Relaxed crystal structures

LuAg16In7B8S32 (I-4), relaxed in HSE06:
{"group": "I-4", "cell": {"a": 11.343, "c": 20.293}, "sites": [["Ag", "2a", 0, 0, 0], ["Ag", "2b", 0, 0, 0.5], ["Ag", "4f", 0, 0.5, 0.5008], ["Ag", "8g", 0.0002, 0.2537, 0.1272], ["Ag", "8g", 0.0014, 0.747, 0.6246], ["Ag", "8g", 0.246, 0.7506, 0.2508], ["Lu", "2c", 0, 0.5, 0.25], ["In", "2d", 0, 0.5, 0.75], ["In", "4e", 0, 0, 0.2505], ["In", "8g", 0.2485, 0.2495, 0.0001], ["B", "8g", 0, 0.7513, 0.8747], ["B", "8g", 0.0027, 0.2459, 0.3772], ["S", "8g", 0.0981, 0.3478, 0.3233], ["S", "8g", 0.0979, 0.3509, 0.8211], ["S", "8g", 0.0976, 0.8544, 0.3237], ["S", "8g", 0.099, 0.8529, 0.8214], ["S", "8g", 0.1004, 0.6531, 0.4288], ["S", "8g", 0.1019, 0.6531, 0.928], ["S", "8g", 0.1028, 0.1503, 0.9275], ["S", "8g", 0.1041, 0.1488, 0.4302]]}

Ag16BiIn7B8S32 (I-4), relaxed in HSE06:
{"group": "I-4", "cell": {"a": 11.369, "c": 20.319}, "sites": [["Ag", "2a", 0, 0, 0], ["Ag", "2b", 0, 0, 0.5], ["Ag", "4f", 0, 0.5, 0.5004], ["Ag", "8g", 0.0013, 0.2513, 0.6257], ["Ag", "8g", 0.0025, 0.2496, 0.123], ["Ag", "8g", 0.2484, 0.2514, 0.7481], ["Bi", "2c", 0, 0.5, 0.25], ["In", "2d", 0, 0.5, 0.75], ["In", "4e", 0, 0, 0.2497], ["In", "8g", 0.2483, 0.7493, 0.4996], ["B", "8g", 0.0007, 0.7497, 0.8756], ["B", "8g", 0.0054, 0.2451, 0.3772], ["S", "8g", 0.0951, 0.8521, 0.322], ["S", "8g", 0.0968, 0.3519, 0.8217], ["S", "8g", 0.0983, 0.6543, 0.4285], ["S", "8g", 0.0984, 0.8531, 0.8227], ["S", "8g", 0.1014, 0.1532, 0.9292], ["S", "8g", 0.1034, 0.6519, 0.9284], ["S", "8g", 0.1049, 0.146, 0.4301], ["S", "8g", 0.109, 0.3441, 0.3276]]}

Ag16In7B8AsS32 (I-4), relaxed in HSE06:
{"group": "I-4", "cell": {"a": 11.351, "c": 20.182}, "sites": [["Ag", "2a", 0, 0, 0], ["Ag", "2b", 0, 0, 0.5], ["Ag", "4f", 0, 0.5, 0.0007], ["Ag", "8g", 0.0003, 0.2511, 0.1248], ["Ag", "8g", 0.0005, 0.748, 0.6264], ["Ag", "8g", 0.2481, 0.2515, 0.7499], ["In", "2c", 0, 0.5, 0.25], ["In", "4e", 0, 0, 0.2494], ["In", "8g", 0.2493, 0.2494, 0.5001], ["B", "8g", 0.0002, 0.7507, 0.3746], ["B", "8g", 0.0001, 0.7509, 0.8759], ["As", "2d", 0, 0.5, 0.75], ["S", "8g", 0.0972, 0.6482, 0.8225], ["S", "8g", 0.0983, 0.1473, 0.3213], ["S", "8g", 0.0985, 0.1474, 0.8224], ["S", "8g", 0.0985, 0.6484, 0.3214], ["S", "8g", 0.1019, 0.3474, 0.428], ["S", "8g", 0.102, 0.3481, 0.9288], ["S", "8g", 0.1028, 0.8493, 0.4275], ["S", "8g", 0.1029, 0.8488, 0.9287]]}

Ag16In8B8SeS31 (P1), relaxed in r2SCAN:
{"group": "P1", "cell": {"a": 11.32, "b": 11.353, "c": 12.921, "alpha": 116.18, "beta": 115.98, "gamma": 90.04}, "sites": [["Ag", "1a", 0, 0, 0], ["Ag", "1a", 0.1429, 0.3981, 0.2678], ["Ag", "1a", 0.0194, 0.015, 0.5135], ["Ag", "1a", 0.1468, 0.3886, 0.7598], ["Ag", "1a", 0.0197, 0.5143, 0.012], ["Ag", "1a", 0.1474, 0.8888, 0.2653], ["Ag", "1a", 0.0206, 0.5155, 0.5119], ["Ag", "1a", 0.1472, 0.8907, 0.764], ["Ag", "1a", 0.5176, 0.0162, 0.0133], ["Ag", "1a", 0.6437, 0.3868, 0.2613], ["Ag", "1a", 0.521, 0.0112, 0.5152], ["Ag", "1a", 0.6461, 0.3886, 0.7632], ["Ag", "1a", 0.519, 0.515, 0.0132], ["Ag", "1a", 0.647, 0.8872, 0.263], ["Ag", "1a", 0.519, 0.513, 0.5116], ["Ag", "1a", 0.6488, 0.8876, 0.7654], ["In", "1a", 0.2673, 0.2669, 0.0097], ["In", "1a", 0.2716, 0.2648, 0.5137], ["In", "1a", 0.2702, 0.7639, 0.0135], ["In", "1a", 0.2711, 0.7659, 0.5145], ["In", "1a", 0.7701, 0.2655, 0.0139], ["In", "1a", 0.7712, 0.2642, 0.5132], ["In", "1a", 0.7702, 0.7633, 0.0128], ["In", "1a", 0.7709, 0.764, 0.5131], ["B", "1a", 0.4005, 0.136, 0.2676], ["B", "1a", 0.3966, 0.1396, 0.7634], ["B", "1a", 0.3963, 0.6398, 0.2636], ["B", "1a", 0.3961, 0.6399, 0.7634], ["B", "1a", 0.896, 0.1388, 0.2638], ["B", "1a", 0.8946, 0.1402, 0.7612], ["B", "1a", 0.8954, 0.6396, 0.2632], ["B", "1a", 0.8955, 0.6375, 0.7613], ["Se", "1a", 0.2322, 0.1848, 0.1528], ["S", "1a", 0.0514, 0.2916, 0.3711], ["S", "1a", 0.4424, 0.4844, 0.1572], ["S", "1a", 0.3494, 0.0918, 0.3729], ["S", "1a", 0.2437, 0.1868, 0.6554], ["S", "1a", 0.0487, 0.2936, 0.865], ["S", "1a", 0.4429, 0.4845, 0.6574], ["S", "1a", 0.3465, 0.0953, 0.8697], ["S", "1a", 0.243, 0.6879, 0.1569], ["S", "1a", 0.0511, 0.7924, 0.3707], ["S", "1a", 0.4442, 0.982, 0.1584], ["S", "1a", 0.3481, 0.5956, 0.3714], ["S", "1a", 0.2436, 0.6888, 0.6571], ["S", "1a", 0.051, 0.7899, 0.8672], ["S", "1a", 0.4443, 0.9839, 0.6597], ["S", "1a", 0.3465, 0.5935, 0.8693], ["S", "1a", 0.7436, 0.1871, 0.1563], ["S", "1a", 0.5513, 0.2907, 0.3701], ["S", "1a", 0.9412, 0.485, 0.156], ["S", "1a", 0.8459, 0.0924, 0.3692], ["S", "1a", 0.7414, 0.1873, 0.6544], ["S", "1a", 0.5512, 0.2933, 0.87], ["S", "1a", 0.9421, 0.4831, 0.655], ["S", "1a", 0.8439, 0.0956, 0.8674], ["S", "1a", 0.7428, 0.6876, 0.1562], ["S", "1a", 0.552, 0.7921, 0.3697], ["S", "1a", 0.9429, 0.9823, 0.1592], ["S", "1a", 0.8454, 0.5921, 0.3682], ["S", "1a", 0.7428, 0.6866, 0.6553], ["S", "1a", 0.5513, 0.7932, 0.8711], ["S", "1a", 0.942, 0.984, 0.657], ["S", "1a", 0.8462, 0.5927, 0.8683]]}

Ag16ScIn7B8S32 (I-4), relaxed in HSE06:
{"group": "I-4", "cell": {"a": 11.345, "c": 20.179}, "sites": [["Ag", "2a", 0, 0, 0], ["Ag", "2b", 0, 0, 0.5], ["Ag", "4f", 0, 0.5, 0.501], ["Ag", "8g", 0.0014, 0.2557, 0.1289], ["Ag", "8g", 0.0022, 0.2531, 0.6245], ["Ag", "8g", 0.2432, 0.2513, 0.2495], ["Sc", "2c", 0, 0.5, 0.25], ["In", "2d", 0, 0.5, 0.75], ["In", "4e", 0, 0, 0.2509], ["In", "8g", 0.2482, 0.2486, 0.0004], ["B", "8g", 0, 0.2481, 0.8741], ["B", "8g", 0.0001, 0.7524, 0.3767], ["S", "8g", 0.0916, 0.6485, 0.3209], ["S", "8g", 0.0992, 0.1455, 0.3238], ["S", "8g", 0.0985, 0.6497, 0.8207], ["S", "8g", 0.0996, 0.1471, 0.8206], ["S", "8g", 0.1013, 0.3466, 0.9278], ["S", "8g", 0.1022, 0.3479, 0.4291], ["S", "8g", 0.1032, 0.8489, 0.4295], ["S", "8g", 0.1033, 0.851, 0.9266]]}

Ag16In7SbB8S32 (I-4), relaxed in HSE06:
{"group": "I-4", "cell": {"a": 11.372, "c": 20.265}, "sites": [["Ag", "2a", 0, 0, 0], ["Ag", "2b", 0, 0, 0.5], ["Ag", "4f", 0, 0.5, 0.0006], ["Ag", "8g", 0.0004, 0.2515, 0.1253], ["Ag", "8g", 0.002, 0.2507, 0.6243], ["Ag", "8g", 0.2491, 0.2501, 0.2483], ["In", "2c", 0, 0.5, 0.25], ["In", "4e", 0, 0, 0.25], ["In", "8g", 0.249, 0.2508, 0.5004], ["Sb", "2d", 0, 0.5, 0.75], ["B", "8g", 0.0003, 0.7501, 0.3752], ["B", "8g", 0.0041, 0.2458, 0.8772], ["S", "8g", 0.096, 0.8527, 0.8225], ["S", "8g", 0.0974, 0.3517, 0.3215], ["S", "8g", 0.0984, 0.853, 0.3223], ["S", "8g", 0.0992, 0.6536, 0.9286], ["S", "8g", 0.1019, 0.1522, 0.4286], ["S", "8g", 0.1029, 0.6522, 0.4282], ["S", "8g", 0.1046, 0.1474, 0.9301], ["S", "8g", 0.1057, 0.3456, 0.8263]]}

Ag16In7SbB8S32 (I-4), relaxed in HSEsol:
{"group": "I-4", "cell": {"a": 11.184, "c": 20.211}, "sites": [["Ag", "2a", 0, 0, 0], ["Ag", "2b", 0, 0, 0.5], ["Ag", "4f", 0, 0.5, 0.0005], ["Ag", "8g", 0.0008, 0.2517, 0.1255], ["Ag", "8g", 0.0026, 0.2509, 0.6244], ["Ag", "8g", 0.2497, 0.2498, 0.2486], ["In", "2c", 0, 0.5, 0.25], ["In", "4e", 0, 0, 0.2499], ["In", "8g", 0.2492, 0.2506, 0.5002], ["Sb", "2d", 0, 0.5, 0.75], ["B", "8g", 0.0001, 0.7502, 0.3752], ["B", "8g", 0.0038, 0.2456, 0.8772], ["S", "8g", 0.0981, 0.8527, 0.8224], ["S", "8g", 0.0994, 0.3519, 0.3215], ["S", "8g", 0.0995, 0.652, 0.9288], ["S", "8g", 0.1, 0.8532, 0.3222], ["S", "8g", 0.1023, 0.1502, 0.4285], ["S", "8g", 0.1028, 0.6505, 0.4282], ["S", "8g", 0.1049, 0.1453, 0.9298], ["S", "8g", 0.1076, 0.3459, 0.8267]]}

Ag2InBS4 (I-4), relaxed in HSEsol:
{"group": "I-4", "cell": {"a": 5.584, "c": 10.055}, "sites": [["Ag", "2a", 0, 0, 0], ["Ag", "2c", 0, 0.5, 0.25], ["In", "2b", 0, 0, 0.5], ["B", "2d", 0, 0.5, 0.75], ["S", "8g", 0.2001, 0.2948, 0.6436]]}

Ag16In8B8OS31 (P1), relaxed in HSE06:
{"group": "P1", "cell": {"a": 11.377, "b": 11.323, "c": 12.747, "alpha": 115.49, "beta": 116.26, "gamma": 90.59}, "sites": [["Ag", "1a", 0, 0, 0], ["Ag", "1a", 0.0871, 0.394, 0.2516], ["Ag", "1a", -0.0209, -0.016, 0.4841], ["Ag", "1a", 0.1028, 0.3602, 0.7407], ["Ag", "1a", -0.015, 0.4812, -0.0202], ["Ag", "1a", 0.105, 0.864, 0.233], ["Ag", "1a", -0.0212, 0.483, 0.485], ["Ag", "1a", 0.1048, 0.8631, 0.7368], ["Ag", "1a", 0.4835, -0.0215, -0.0202], ["Ag", "1a", 0.6104, 0.3697, 0.2397], ["Ag", "1a", 0.4723, -0.0063, 0.4745], ["Ag", "1a", 0.6042, 0.3645, 0.7329], ["Ag", "1a", 0.4798, 0.4822, -0.0129], ["Ag", "1a", 0.603, 0.8693, 0.2387], ["Ag", "1a", 0.4845, 0.4831, 0.4844], ["Ag", "1a", 0.6031, 0.8693, 0.7342], ["In", "1a", 0.2352, 0.2261, -0.0002], ["In", "1a", 0.2287, 0.2328, 0.48], ["In", "1a", 0.2328, 0.7349, -0.0169], ["In", "1a", 0.2276, 0.7385, 0.4847], ["In", "1a", 0.7255, 0.2348, -0.0186], ["In", "1a", 0.7262, 0.2395, 0.4833], ["In", "1a", 0.7286, 0.738, -0.0154], ["In", "1a", 0.7266, 0.7371, 0.4846], ["B", "1a", 0.3384, 0.1147, 0.2085], ["B", "1a", 0.3508, 0.1122, 0.7338], ["B", "1a", 0.3497, 0.6087, 0.2343], ["B", "1a", 0.3527, 0.6087, 0.7323], ["B", "1a", 0.852, 0.1136, 0.2328], ["B", "1a", 0.8559, 0.1104, 0.7379], ["B", "1a", 0.8485, 0.6159, 0.2331], ["B", "1a", 0.8553, 0.6154, 0.7384], ["O", "1a", 0.2374, 0.1467, 0.1221], ["S", "1a", 0.01, 0.2641, 0.3379], ["S", "1a", 0.3932, 0.4524, 0.1287], ["S", "1a", 0.295, 0.0691, 0.3261], ["S", "1a", 0.1998, 0.1619, 0.628], ["S", "1a", 0.0176, 0.257, 0.8508], ["S", "1a", 0.3959, 0.4542, 0.6245], ["S", "1a", 0.3064, 0.0652, 0.8441], ["S", "1a", 0.2017, 0.6607, 0.1284], ["S", "1a", 0.0078, 0.7643, 0.338], ["S", "1a", 0.3991, 0.9541, 0.1233], ["S", "1a", 0.3015, 0.5626, 0.3427], ["S", "1a", 0.2009, 0.6603, 0.6282], ["S", "1a", 0.0128, 0.7676, 0.8469], ["S", "1a", 0.3957, 0.9591, 0.6243], ["S", "1a", 0.3055, 0.5629, 0.8406], ["S", "1a", 0.6999, 0.1626, 0.1282], ["S", "1a", 0.5089, 0.2642, 0.3345], ["S", "1a", 0.8846, 0.4612, 0.1176], ["S", "1a", 0.8082, 0.0721, 0.3454], ["S", "1a", 0.7048, 0.1621, 0.6314], ["S", "1a", 0.5072, 0.2628, 0.8387], ["S", "1a", 0.9, 0.459, 0.6328], ["S", "1a", 0.8116, 0.0667, 0.849], ["S", "1a", 0.6966, 0.6676, 0.1311], ["S", "1a", 0.5051, 0.762, 0.3432], ["S", "1a", 0.8964, 0.9597, 0.1262], ["S", "1a", 0.8071, 0.5709, 0.3449], ["S", "1a", 0.7031, 0.6636, 0.6321], ["S", "1a", 0.5093, 0.7588, 0.8349], ["S", "1a", 0.8977, 0.9558, 0.6287], ["S", "1a", 0.8077, 0.5686, 0.846]]}

YAg16In7B8S32 (I-4), relaxed in HSE06:
{"group": "I-4", "cell": {"a": 11.345, "c": 20.332}, "sites": [["Ag", "2a", 0, 0, 0], ["Ag", "2b", 0, 0, 0.5], ["Ag", "4f", 0, 0.5, 0.5007], ["Ag", "8g", 0.0001, 0.2532, 0.1263], ["Ag", "8g", 0.0011, 0.747, 0.6248], ["Ag", "8g", 0.2462, 0.7509, 0.251], ["Y", "2c", 0, 0.5, 0.25], ["In", "2d", 0, 0.5, 0.75], ["In", "4e", 0, 0, 0.2503], ["In", "8g", 0.2484, 0.2499, 0.0002], ["B", "8g", 0.0004, 0.751, 0.8748], ["B", "8g", 0.004, 0.2449, 0.3776], ["S", "8g", 0.0968, 0.8543, 0.3236], ["S", "8g", 0.0976, 0.3508, 0.8211], ["S", "8g", 0.0992, 0.853, 0.8216], ["S", "8g", 0.0996, 0.6535, 0.4288], ["S", "8g", 0.1007, 0.3462, 0.3247], ["S", "8g", 0.1023, 0.1509, 0.9278], ["S", "8g", 0.1023, 0.6529, 0.9281], ["S", "8g", 0.1046, 0.1476, 0.4306]]}

Ag16In7SbB8S32 (P1), no spin, relaxed in HSE06:
{"group": "P1", "cell": {"a": 11.41, "b": 11.242, "c": 12.795, "alpha": 64.52, "beta": 64.45, "gamma": 90.07}, "sites": [["Ag", "1a", 0, 0, 0], ["Ag", "1a", 0.4927, 0.012, -0.0163], ["Ag", "1a", -0.0034, 0.5071, -0.0144], ["Ag", "1a", 0.4955, 0.4908, -0.0174], ["Ag", "1a", -0.0045, 0.0047, 0.4917], ["Ag", "1a", 0.49, 0.0064, 0.492], ["Ag", "1a", 0.0285, 0.4975, 0.4774], ["Ag", "1a", 0.4966, 0.5081, 0.4878], ["Ag", "1a", 0.3729, 0.1318, 0.2259], ["Ag", "1a", 0.8425, 0.1348, 0.2557], ["Ag", "1a", 0.3764, 0.6433, 0.2249], ["Ag", "1a", 0.8728, 0.6296, 0.2405], ["Ag", "1a", 0.3829, 0.1318, 0.7431], ["Ag", "1a", 0.8788, 0.1301, 0.7321], ["Ag", "1a", 0.3853, 0.6166, 0.7425], ["Ag", "1a", 0.8853, 0.6358, 0.7346], ["Sb", "1a", 0.2404, 0.2198, 0.9825], ["In", "1a", 0.7548, 0.2538, -0.0186], ["In", "1a", 0.2512, 0.7551, -0.0141], ["In", "1a", 0.7476, 0.7554, -0.0133], ["In", "1a", 0.2562, 0.2545, 0.4837], ["In", "1a", 0.752, 0.259, 0.4829], ["In", "1a", 0.2531, 0.7556, 0.4893], ["In", "1a", 0.757, 0.7597, 0.4812], ["B", "1a", 0.1243, 0.3785, 0.2295], ["B", "1a", 0.6236, 0.3834, 0.2327], ["B", "1a", 0.1117, 0.8739, 0.2494], ["B", "1a", 0.623, 0.8805, 0.2372], ["B", "1a", 0.128, 0.3782, 0.7382], ["B", "1a", 0.6499, 0.3891, 0.7218], ["B", "1a", 0.1272, 0.883, 0.7391], ["B", "1a", 0.6262, 0.8832, 0.7367], ["S", "1a", 0.2694, 0.3248, 0.1146], ["S", "1a", 0.7759, 0.337, 0.1253], ["S", "1a", 0.2693, 0.8426, 0.1279], ["S", "1a", 0.7744, 0.8304, 0.1327], ["S", "1a", 0.2798, 0.3296, 0.6319], ["S", "1a", 0.7985, 0.34, 0.6151], ["S", "1a", 0.2761, 0.8251, 0.6404], ["S", "1a", 0.7763, 0.8325, 0.632], ["S", "1a", 0.0359, 0.0177, 0.1737], ["S", "1a", 0.5818, 0.0381, 0.1276], ["S", "1a", 0.0801, 0.5376, 0.1283], ["S", "1a", 0.5782, 0.5374, 0.1241], ["S", "1a", 0.0855, 0.0384, 0.6286], ["S", "1a", 0.5827, 0.0394, 0.6281], ["S", "1a", 0.0858, 0.5349, 0.6309], ["S", "1a", 0.5946, 0.5402, 0.6206], ["S", "1a", 0.4718, 0.2298, 0.3355], ["S", "1a", 0.9702, 0.2292, 0.3425], ["S", "1a", 0.4681, 0.7304, 0.3395], ["S", "1a", 0.9708, 0.7141, 0.3552], ["S", "1a", 0.4964, 0.2459, 0.8279], ["S", "1a", 0.9753, 0.2253, 0.8441], ["S", "1a", 0.4719, 0.7303, 0.8453], ["S", "1a", 0.9708, 0.7343, 0.8445], ["S", "1a", 0.193, 0.4247, 0.3251], ["S", "1a", 0.6714, 0.4277, 0.3419], ["S", "1a", 0.1704, 0.9226, 0.3508], ["S", "1a", 0.6637, 0.9211, 0.3512], ["S", "1a", 0.174, 0.4222, 0.8491], ["S", "1a", 0.6924, 0.4351, 0.8327], ["S", "1a", 0.1757, 0.9304, 0.8461], ["S", "1a", 0.6738, 0.9303, 0.8442]]}
